Relaxed crystal structures

In2BiSb (P-4m2), relaxed in r2SCAN+rVV10:
{"group": "P-4m2", "cell": {"a": 4.675, "c": 6.628}, "sites": [["In", "2g", 0, 0.5, 0.2434], ["Sb", "1a", 0, 0, 0], ["Bi", "1c", 0.5, 0.5, 0.5]]}
